Relaxed structures from a DFT study of Al (Fm-3m); in compression along [110]

They can include metastable forms, forms that only their symmetry keeps from distorting, and reference structures, such as a clean host or a free molecule. Many lattices were held, and may come from another functional.

The crystal (Al), relaxed in r2SCAN with its compressive strain held at 0.8% and its other strains free:
{"group": "Immm", "cell": {"a": 2.797, "b": 2.825, "c": 4.0}, "sites": [["Al", "2a", 0, 0, 0]]}

The crystal (Al), relaxed in r2SCAN with its compressive strain held at 2% and its other strains free:
{"group": "Immm", "cell": {"a": 2.764, "b": 2.833, "c": 4.018}, "sites": [["Al", "2a", 0, 0, 0]]}

The crystal (Al), relaxed in r2SCAN with its compressive strain held at 4% and its other strains free:
{"group": "Immm", "cell": {"a": 2.707, "b": 2.848, "c": 4.048}, "sites": [["Al", "2a", 0, 0, 0]]}

The crystal (Al), relaxed in r2SCAN with its compressive strain held at 6% and its other strains free:
{"group": "Immm", "cell": {"a": 2.651, "b": 2.863, "c": 4.077}, "sites": [["Al", "2a", 0, 0, 0]]}

The crystal (Al), relaxed in r2SCAN with its compressive strain held at 8% and its other strains free:
{"group": "Immm", "cell": {"a": 2.594, "b": 2.878, "c": 4.107}, "sites": [["Al", "2a", 0, 0, 0]]}

The crystal (Al), relaxed in r2SCAN with its compressive strain held at 10% and its other strains free:
{"group": "Immm", "cell": {"a": 2.538, "b": 2.892, "c": 4.14}, "sites": [["Al", "2a", 0, 0, 0]]}

The crystal (Al), relaxed in r2SCAN with its compressive strain held at 12% and its other strains free:
{"group": "Immm", "cell": {"a": 2.482, "b": 2.907, "c": 4.173}, "sites": [["Al", "2a", 0, 0, 0]]}

The crystal (Al), relaxed in r2SCAN with its compressive strain held at 14% and its other strains free:
{"group": "Immm", "cell": {"a": 2.425, "b": 2.926, "c": 4.205}, "sites": [["Al", "2a", 0, 0, 0]]}

The crystal (Al), relaxed in r2SCAN with its compressive strain held at 16% and its other strains free:
{"group": "Immm", "cell": {"a": 2.369, "b": 2.944, "c": 4.245}, "sites": [["Al", "2a", 0, 0, 0]]}

The crystal (Al), relaxed in r2SCAN with its compressive strain held at 18% and its other strains free:
{"group": "Immm", "cell": {"a": 2.312, "b": 2.957, "c": 4.298}, "sites": [["Al", "2a", 0, 0, 0]]}

The crystal (Al), relaxed in r2SCAN with its compressive strain held at 20% and its other strains free:
{"group": "Immm", "cell": {"a": 2.256, "b": 2.974, "c": 4.351}, "sites": [["Al", "2a", 0, 0, 0]]}

The crystal (Al), relaxed in r2SCAN with its compressive strain held at 22% and its other strains free:
{"group": "Immm", "cell": {"a": 2.2, "b": 3.01, "c": 4.378}, "sites": [["Al", "2a", 0, 0, 0]]}

The crystal (Al), relaxed in r2SCAN with its compressive strain held at 24% and its other strains free:
{"group": "Immm", "cell": {"a": 2.143, "b": 3.066, "c": 4.386}, "sites": [["Al", "2a", 0, 0, 0]]}

The crystal (Al), relaxed in r2SCAN with its compressive strain held at 26% and its other strains free:
{"group": "Immm", "cell": {"a": 2.087, "b": 3.15, "c": 4.387}, "sites": [["Al", "2a", 0, 0, 0]]}

The crystal (Al), relaxed in r2SCAN with its compressive strain held at 28% and its other strains free:
{"group": "Immm", "cell": {"a": 2.03, "b": 3.297, "c": 4.352}, "sites": [["Al", "2a", 0, 0, 0]]}

The crystal (Al), relaxed in r2SCAN with its compressive strain held at 30% and its other strains free:
{"group": "Immm", "cell": {"a": 1.974, "b": 3.681, "c": 3.937}, "sites": [["Al", "2a", 0, 0, 0]]}

The crystal (Al), relaxed in r2SCAN with its compressive strain held at 29% and its other strains free:
{"group": "Immm", "cell": {"a": 2.002, "b": 3.757, "c": 3.869}, "sites": [["Al", "2a", 0, 0, 0]]}

The crystal (Al), relaxed in r2SCAN with its compressive strain held at 28.5% and its other strains free:
{"group": "Immm", "cell": {"a": 2.016, "b": 3.703, "c": 3.905}, "sites": [["Al", "2a", 0, 0, 0]]}

The crystal (Al), relaxed in r2SCAN with its compressive strain held at 28% and its other strains free:
{"group": "Immm", "cell": {"a": 2.03, "b": 3.821, "c": 3.83}, "sites": [["Al", "2a", 0, 0, 0]]}

The crystal (Al), relaxed in r2SCAN with its compressive strain held at 27% and its other strains free:
{"group": "Immm", "cell": {"a": 2.059, "b": 3.227, "c": 4.368}, "sites": [["Al", "2a", 0, 0, 0]]}

The crystal (Al), relaxed in r2SCAN with its compressive strain held at 27.5% and its other strains free:
{"group": "Immm", "cell": {"a": 2.045, "b": 3.296, "c": 4.324}, "sites": [["Al", "2a", 0, 0, 0]]}

The crystal (Al), relaxed in r2SCAN with its compressive strain held at 27.5% and its other strains free:
{"group": "Immm", "cell": {"a": 2.045, "b": 3.825, "c": 3.832}, "sites": [["Al", "2a", 0, 0, 0]]}

The crystal (Al), relaxed in r2SCAN with its compressive strain held at 27% and its other strains free:
{"group": "Immm", "cell": {"a": 2.059, "b": 3.826, "c": 3.835}, "sites": [["Al", "2a", 0, 0, 0]]}

The crystal (Al), relaxed in r2SCAN with its compressive strain held at 26.5% and its other strains free:
{"group": "Immm", "cell": {"a": 2.073, "b": 3.196, "c": 4.375}, "sites": [["Al", "2a", 0, 0, 0]]}

The crystal (Al), relaxed in r2SCAN with its compressive strain held at 26.5% and its other strains free:
{"group": "Immm", "cell": {"a": 2.073, "b": 3.825, "c": 3.838}, "sites": [["Al", "2a", 0, 0, 0]]}

The crystal (Al), relaxed in r2SCAN with its compressive strain held at 26% and its other strains free:
{"group": "Immm", "cell": {"a": 2.087, "b": 3.833, "c": 3.84}, "sites": [["Al", "2a", 0, 0, 0]]}

The crystal (Al), relaxed in r2SCAN with its compressive strain held at 25% and its other strains free:
{"group": "Immm", "cell": {"a": 2.115, "b": 3.109, "c": 4.388}, "sites": [["Al", "2a", 0, 0, 0]]}

The crystal (Al), relaxed in r2SCAN with its compressive strain held at 25.5% and its other strains free:
{"group": "Immm", "cell": {"a": 2.101, "b": 3.143, "c": 4.384}, "sites": [["Al", "2a", 0, 0, 0]]}

The crystal (Al), relaxed in r2SCAN with its compressive strain held at 25.5% and its other strains free:
{"group": "Immm", "cell": {"a": 2.101, "b": 3.828, "c": 3.85}, "sites": [["Al", "2a", 0, 0, 0]]}

The crystal (Al), relaxed in r2SCAN with its compressive strain held at 25% and its other strains free:
{"group": "Immm", "cell": {"a": 2.115, "b": 3.157, "c": 4.351}, "sites": [["Al", "2a", 0, 0, 0]]}

The crystal (Al), relaxed in PBEsol with its compressive strain held at 0.8% and its other strains free:
{"group": "Immm", "cell": {"a": 2.817, "b": 2.845, "c": 4.029}, "sites": [["Al", "2a", 0, 0, 0]]}

The crystal (Al), relaxed in PBEsol with its compressive strain held at 2% and its other strains free:
{"group": "Immm", "cell": {"a": 2.783, "b": 2.852, "c": 4.049}, "sites": [["Al", "2a", 0, 0, 0]]}

The crystal (Al), relaxed in PBEsol with its compressive strain held at 4% and its other strains free:
{"group": "Immm", "cell": {"a": 2.726, "b": 2.868, "c": 4.081}, "sites": [["Al", "2a", 0, 0, 0]]}

The crystal (Al), relaxed in PBEsol with its compressive strain held at 6% and its other strains free:
{"group": "Immm", "cell": {"a": 2.669, "b": 2.884, "c": 4.112}, "sites": [["Al", "2a", 0, 0, 0]]}

The crystal (Al), relaxed in PBEsol with its compressive strain held at 8% and its other strains free:
{"group": "Immm", "cell": {"a": 2.612, "b": 2.899, "c": 4.143}, "sites": [["Al", "2a", 0, 0, 0]]}

The crystal (Al), relaxed in PBEsol with its compressive strain held at 10% and its other strains free:
{"group": "Immm", "cell": {"a": 2.556, "b": 2.917, "c": 4.177}, "sites": [["Al", "2a", 0, 0, 0]]}

The crystal (Al), relaxed in PBEsol with its compressive strain held at 12% and its other strains free:
{"group": "Immm", "cell": {"a": 2.499, "b": 2.936, "c": 4.209}, "sites": [["Al", "2a", 0, 0, 0]]}

The crystal (Al), relaxed in PBEsol with its compressive strain held at 14% and its other strains free:
{"group": "Immm", "cell": {"a": 2.442, "b": 2.955, "c": 4.243}, "sites": [["Al", "2a", 0, 0, 0]]}

The crystal (Al), relaxed in PBEsol with its compressive strain held at 16% and its other strains free:
{"group": "Immm", "cell": {"a": 2.385, "b": 2.969, "c": 4.288}, "sites": [["Al", "2a", 0, 0, 0]]}

The crystal (Al), relaxed in PBEsol with its compressive strain held at 18% and its other strains free:
{"group": "Immm", "cell": {"a": 2.328, "b": 2.982, "c": 4.342}, "sites": [["Al", "2a", 0, 0, 0]]}

The crystal (Al), relaxed in PBEsol with its compressive strain held at 20% and its other strains free:
{"group": "Immm", "cell": {"a": 2.272, "b": 3.004, "c": 4.388}, "sites": [["Al", "2a", 0, 0, 0]]}

The crystal (Al), relaxed in PBEsol with its compressive strain held at 22% and its other strains free:
{"group": "Immm", "cell": {"a": 2.215, "b": 3.045, "c": 4.407}, "sites": [["Al", "2a", 0, 0, 0]]}

The crystal (Al), relaxed in PBEsol with its compressive strain held at 24% and its other strains free:
{"group": "Immm", "cell": {"a": 2.158, "b": 3.102, "c": 4.41}, "sites": [["Al", "2a", 0, 0, 0]]}

The crystal (Al), relaxed in PBEsol with its compressive strain held at 26% and its other strains free:
{"group": "Immm", "cell": {"a": 2.101, "b": 3.184, "c": 4.402}, "sites": [["Al", "2a", 0, 0, 0]]}

The crystal (Al), relaxed in PBEsol with its compressive strain held at 28% and its other strains free:
{"group": "Immm", "cell": {"a": 2.045, "b": 3.32, "c": 4.35}, "sites": [["Al", "2a", 0, 0, 0]]}

The crystal (Al), relaxed in PBEsol with its compressive strain held at 30% and its other strains free:
{"group": "Immm", "cell": {"a": 1.988, "b": 3.671, "c": 3.923}, "sites": [["Al", "2a", 0, 0, 0]]}

The crystal (Al), relaxed in PBEsol with its compressive strain held at 29% and its other strains free:
{"group": "Immm", "cell": {"a": 2.016, "b": 3.682, "c": 3.938}, "sites": [["Al", "2a", 0, 0, 0]]}

The crystal (Al), relaxed in PBEsol with its compressive strain held at 28.5% and its other strains free:
{"group": "Immm", "cell": {"a": 2.03, "b": 3.716, "c": 3.894}, "sites": [["Al", "2a", 0, 0, 0]]}

The crystal (Al), relaxed in PBEsol with its compressive strain held at 28.25% and its other strains free:
{"group": "Immm", "cell": {"a": 2.037, "b": 3.692, "c": 3.911}, "sites": [["Al", "2a", 0, 0, 0]]}

The crystal (Al), relaxed in PBEsol with its compressive strain held at 28% and its other strains free:
{"group": "Immm", "cell": {"a": 2.045, "b": 3.815, "c": 3.822}, "sites": [["Al", "2a", 0, 0, 0]]}

The crystal (Al), relaxed in PBEsol with its compressive strain held at 27% and its other strains free:
{"group": "Immm", "cell": {"a": 2.073, "b": 3.255, "c": 4.374}, "sites": [["Al", "2a", 0, 0, 0]]}

The crystal (Al), relaxed in PBEsol with its compressive strain held at 27.5% and its other strains free:
{"group": "Immm", "cell": {"a": 2.059, "b": 3.307, "c": 4.335}, "sites": [["Al", "2a", 0, 0, 0]]}

The crystal (Al), relaxed in PBEsol with its compressive strain held at 27.5% and its other strains free:
{"group": "Immm", "cell": {"a": 2.059, "b": 3.811, "c": 3.821}, "sites": [["Al", "2a", 0, 0, 0]]}

The crystal (Al), relaxed in PBEsol with its compressive strain held at 27% and its other strains free:
{"group": "Immm", "cell": {"a": 2.073, "b": 3.816, "c": 3.831}, "sites": [["Al", "2a", 0, 0, 0]]}

The crystal (Al), relaxed in PBEsol with its compressive strain held at 26.5% and its other strains free:
{"group": "Immm", "cell": {"a": 2.087, "b": 3.225, "c": 4.384}, "sites": [["Al", "2a", 0, 0, 0]]}

The crystal (Al), relaxed in PBEsol with its compressive strain held at 26.5% and its other strains free:
{"group": "Immm", "cell": {"a": 2.087, "b": 3.801, "c": 3.836}, "sites": [["Al", "2a", 0, 0, 0]]}

The crystal (Al), relaxed in PBEsol with its compressive strain held at 26% and its other strains free:
{"group": "Immm", "cell": {"a": 2.101, "b": 3.805, "c": 3.834}, "sites": [["Al", "2a", 0, 0, 0]]}

The crystal (Al), relaxed in PBEsol with its compressive strain held at 25% and its other strains free:
{"group": "Immm", "cell": {"a": 2.13, "b": 3.144, "c": 4.407}, "sites": [["Al", "2a", 0, 0, 0]]}

The crystal (Al), relaxed in PBEsol with its compressive strain held at 25.5% and its other strains free:
{"group": "Immm", "cell": {"a": 2.116, "b": 3.172, "c": 4.402}, "sites": [["Al", "2a", 0, 0, 0]]}

The crystal (Al), relaxed in RPBE with its compressive strain held at 0.8% and its other strains free:
{"group": "Immm", "cell": {"a": 2.849, "b": 2.878, "c": 4.075}, "sites": [["Al", "2a", 0, 0, 0]]}

The crystal (Al), relaxed in RPBE with its compressive strain held at 2% and its other strains free:
{"group": "Immm", "cell": {"a": 2.815, "b": 2.886, "c": 4.095}, "sites": [["Al", "2a", 0, 0, 0]]}

The crystal (Al), relaxed in RPBE with its compressive strain held at 4% and its other strains free:
{"group": "Immm", "cell": {"a": 2.757, "b": 2.903, "c": 4.128}, "sites": [["Al", "2a", 0, 0, 0]]}

The crystal (Al), relaxed in RPBE with its compressive strain held at 6% and its other strains free:
{"group": "Immm", "cell": {"a": 2.7, "b": 2.921, "c": 4.159}, "sites": [["Al", "2a", 0, 0, 0]]}

The crystal (Al), relaxed in RPBE with its compressive strain held at 8% and its other strains free:
{"group": "Immm", "cell": {"a": 2.643, "b": 2.937, "c": 4.19}, "sites": [["Al", "2a", 0, 0, 0]]}

The crystal (Al), relaxed in RPBE with its compressive strain held at 10% and its other strains free:
{"group": "Immm", "cell": {"a": 2.585, "b": 2.957, "c": 4.225}, "sites": [["Al", "2a", 0, 0, 0]]}

The crystal (Al), relaxed in RPBE with its compressive strain held at 12% and its other strains free:
{"group": "Immm", "cell": {"a": 2.528, "b": 2.978, "c": 4.257}, "sites": [["Al", "2a", 0, 0, 0]]}

The crystal (Al), relaxed in RPBE with its compressive strain held at 14% and its other strains free:
{"group": "Immm", "cell": {"a": 2.47, "b": 2.999, "c": 4.293}, "sites": [["Al", "2a", 0, 0, 0]]}

The crystal (Al), relaxed in RPBE with its compressive strain held at 16% and its other strains free:
{"group": "Immm", "cell": {"a": 2.413, "b": 3.015, "c": 4.34}, "sites": [["Al", "2a", 0, 0, 0]]}

The crystal (Al), relaxed in RPBE with its compressive strain held at 18% and its other strains free:
{"group": "Immm", "cell": {"a": 2.355, "b": 3.032, "c": 4.396}, "sites": [["Al", "2a", 0, 0, 0]]}

The crystal (Al), relaxed in RPBE with its compressive strain held at 20% and its other strains free:
{"group": "Immm", "cell": {"a": 2.298, "b": 3.059, "c": 4.445}, "sites": [["Al", "2a", 0, 0, 0]]}

The crystal (Al), relaxed in RPBE with its compressive strain held at 22% and its other strains free:
{"group": "Immm", "cell": {"a": 2.24, "b": 3.108, "c": 4.466}, "sites": [["Al", "2a", 0, 0, 0]]}

The crystal (Al), relaxed in RPBE with its compressive strain held at 26% and its other strains free:
{"group": "Immm", "cell": {"a": 2.126, "b": 3.29, "c": 4.438}, "sites": [["Al", "2a", 0, 0, 0]]}

The crystal (Al), relaxed in RPBE with its compressive strain held at 28% and its other strains free:
{"group": "Immm", "cell": {"a": 2.068, "b": 3.784, "c": 3.975}, "sites": [["Al", "2a", 0, 0, 0]]}

The crystal (Al), relaxed in RPBE with its compressive strain held at 27% and its other strains free:
{"group": "Immm", "cell": {"a": 2.097, "b": 3.805, "c": 3.965}, "sites": [["Al", "2a", 0, 0, 0]]}

The crystal (Al), relaxed in RPBE with its compressive strain held at 26.5% and its other strains free:
{"group": "Immm", "cell": {"a": 2.111, "b": 3.764, "c": 3.996}, "sites": [["Al", "2a", 0, 0, 0]]}

The crystal (Al), relaxed in RPBE with its compressive strain held at 26.25% and its other strains free:
{"group": "Immm", "cell": {"a": 2.118, "b": 3.333, "c": 4.413}, "sites": [["Al", "2a", 0, 0, 0]]}

The crystal (Al), relaxed in RPBE with its compressive strain held at 26.25% and its other strains free:
{"group": "Immm", "cell": {"a": 2.118, "b": 3.889, "c": 3.89}, "sites": [["Al", "2a", 0, 0, 0]]}

The crystal (Al), relaxed in RPBE with its compressive strain held at 26% and its other strains free:
{"group": "Immm", "cell": {"a": 2.126, "b": 3.88, "c": 3.895}, "sites": [["Al", "2a", 0, 0, 0]]}

The crystal (Al), relaxed in RPBE with its compressive strain held at 25% and its other strains free:
{"group": "Immm", "cell": {"a": 2.154, "b": 3.236, "c": 4.451}, "sites": [["Al", "2a", 0, 0, 0]]}

The crystal (Al), relaxed in RPBE with its compressive strain held at 25.5% and its other strains free:
{"group": "Immm", "cell": {"a": 2.14, "b": 3.277, "c": 4.435}, "sites": [["Al", "2a", 0, 0, 0]]}

The crystal (Al), relaxed in RPBE with its compressive strain held at 25.5% and its other strains free:
{"group": "Immm", "cell": {"a": 2.14, "b": 3.877, "c": 3.899}, "sites": [["Al", "2a", 0, 0, 0]]}

The crystal (Al), relaxed in RPBE with its compressive strain held at 25% and its other strains free:
{"group": "Immm", "cell": {"a": 2.154, "b": 3.861, "c": 3.897}, "sites": [["Al", "2a", 0, 0, 0]]}

The crystal (Al), relaxed in RPBE with its compressive strain held at 24.5% and its other strains free:
{"group": "Immm", "cell": {"a": 2.169, "b": 3.211, "c": 4.456}, "sites": [["Al", "2a", 0, 0, 0]]}

The crystal (Al), relaxed in RPBE with its compressive strain held at 24.5% and its other strains free:
{"group": "Immm", "cell": {"a": 2.169, "b": 3.871, "c": 3.882}, "sites": [["Al", "2a", 0, 0, 0]]}

The crystal (Al), relaxed in RPBE with its compressive strain held at 24% and its other strains free:
{"group": "Immm", "cell": {"a": 2.183, "b": 3.21, "c": 4.451}, "sites": [["Al", "2a", 0, 0, 0]]}
